Relaxed structures: Pnnm NiSb2(101) on Pm-3m HfRu(100)

1 cell of NiSb2(101) on 4 of HfRu(100), with [10-1] along [010]; the film is strained by +2.3% and −0.1% in the plane and −0.6% along its normal. The learned potential PET-MAD placed the film on the substrate, for up to three pairs of terminations. DFT then relaxed up to 6 Å on each side of the interface, with the rest of the substrate held and the rest of the film rigid, and the same atoms of each slab alone.

The interface (16 Hf, 8 Ni, 16 Ru and 16 Sb atoms), relaxed in r2SCAN+rVV10:
56
Lattice="6.4389 0 0 0 6.4389 0 0 0 35.84" pbc="T T F"
Hf 0.003 0.003 6.57
Hf 3.222 0.003 6.57
Hf 0.003 3.223 6.57
Hf 3.222 3.223 6.57
Ru 1.61 1.608 8.108
Ru 4.83 1.608 8.108
Ru 1.61 4.827 8.108
Ru 4.83 4.827 8.108
Hf 0.003 0 9.796
Hf 3.222 0 9.796
Hf 0.003 3.219 9.796
Hf 3.222 3.219 9.796
Ru 1.61 1.61 11.399
Ru 4.829 1.61 11.399
Ru 1.61 4.829 11.399
Ru 4.829 4.829 11.399
Hf 3.221 0.001 13.009
Hf 0.001 3.219 13.019
Hf 3.22 3.22 13.019
Hf 0.001 6.438 13.009
Ru 1.612 1.616 14.607
Ru 4.831 1.609 14.605
Ru 1.612 4.83 14.605
Ru 4.832 4.823 14.607
Hf 3.234 0.011 16.225
Hf 0.015 6.428 16.225
Hf 3.216 3.241 16.264
Hf 6.436 3.198 16.265
Ru 1.632 1.63 17.775
Ru 4.791 1.569 17.769
Ru 4.849 4.809 17.776
Ru 1.571 4.869 17.773
Sb 0.015 0.258 19.362
Sb 3.235 6.187 19.363
Sb 4.044 2.879 19.868
Sb 0.826 3.569 19.882
Ni 2.025 1.56 20.529
Ni 5.242 4.885 20.528
Sb 0.892 0.666 22.539
Sb 4.111 5.769 22.541
Ni 3.12 1.59 23.077
Ni 6.34 4.845 23.073
Sb 5.412 2.518 23.598
Sb 2.192 3.917 23.6
Sb 2.855 0.67 25.414
Sb 6.073 5.763 25.413
Ni 5.125 1.58 26.151
Ni 1.905 4.855 26.155
Sb 1.014 2.535 26.576
Sb 4.234 3.898 26.576
Sb 4.173 0.695 28.472
Sb 0.956 5.737 28.474
Ni 0.005 1.658 28.62
Ni 3.225 4.774 28.623
Sb 2.215 2.564 29.491
Sb 5.434 3.868 29.488

The strained slab of Pnnm NiSb2(101) alone (8 Ni and 16 Sb atoms), relaxed in r2SCAN+rVV10:
24
Lattice="6.4389 0 0 0 6.4389 0 0 0 23.04" pbc="T T F"
Sb 6.185 0.672 6.51
Sb 2.966 5.795 6.51
Ni 1.958 1.576 7.319
Ni 5.177 4.891 7.32
Sb 4.244 2.519 7.533
Sb 1.025 3.949 7.533
Sb 1.157 0.686 9.436
Sb 4.376 5.781 9.437
Ni 3.458 1.647 9.96
Ni 0.239 4.819 9.959
Sb 5.739 2.528 10.632
Sb 2.519 3.939 10.633
Sb 3.301 0.687 12.371
Sb 0.08 5.78 12.37
Ni 5.57 1.597 13.108
Ni 2.351 4.872 13.112
Sb 1.46 2.552 13.533
Sb 4.679 3.915 13.534
Sb 4.618 0.712 15.429
Sb 1.402 5.754 15.431
Ni 0.451 1.675 15.577
Ni 3.671 4.791 15.58
Sb 2.66 2.58 16.448
Sb 5.88 3.885 16.445

The interface (16 Hf, 8 Ni, 16 Ru and 16 Sb atoms), relaxed in r2SCAN+rVV10:
56
Lattice="6.4389 0 0 0 6.4389 0 0 0 38.4" pbc="T T F"
Ru 1.609 1.605 7.648
Ru 4.829 1.605 7.648
Ru 1.609 4.825 7.648
Ru 4.829 4.825 7.648
Hf 0.001 3.216 8.949
Hf 3.22 3.216 8.949
Hf 0.001 6.435 8.949
Hf 3.22 6.435 8.949
Ru 1.611 1.608 10.665
Ru 4.83 1.608 10.665
Ru 1.611 4.827 10.665
Ru 4.83 4.827 10.665
Hf 0 0 12.204
Hf 3.219 0 12.204
Hf 0 3.219 12.204
Hf 3.219 3.219 12.204
Ru 1.614 1.609 13.848
Ru 4.831 4.827 13.849
Ru 4.831 1.608 13.853
Ru 1.612 4.825 13.851
Hf 3.227 -0.001 15.444
Hf 0.005 3.223 15.441
Hf 3.221 3.22 15.432
Hf 0.01 6.437 15.413
Ru 1.615 1.62 17.075
Ru 4.831 1.613 17.087
Ru 1.63 4.824 17.081
Ru 4.834 4.811 17.078
Hf 0.021 0.015 18.586
Hf 3.278 0.024 18.731
Hf 3.224 3.152 18.676
Hf 6.366 3.188 18.725
Sb 1.641 4.815 20.583
Sb 4.974 6.186 21.04
Ni 0.792 0.678 21.222
Ni 3.96 3.943 21.194
Sb 3.032 1.682 21.7
Sb 6.186 2.887 21.86
Sb 3.938 4.771 23.698
Sb 0.761 6.119 23.662
Ni 3.024 0.634 24.318
Ni 6.232 3.816 24.308
Sb 5.34 1.488 24.957
Sb 2.098 2.926 24.956
Sb 6.203 4.769 26.703
Sb 2.985 6.115 26.705
Ni 5.254 0.586 27.442
Ni 2.035 3.861 27.445
Sb 1.144 1.541 27.867
Sb 4.363 2.904 27.867
Sb 1.085 4.743 29.764
Sb 4.302 6.14 29.762
Ni 0.135 0.664 29.91
Ni 3.354 3.78 29.914
Sb 2.344 1.57 30.782
Sb 5.563 2.874 30.778
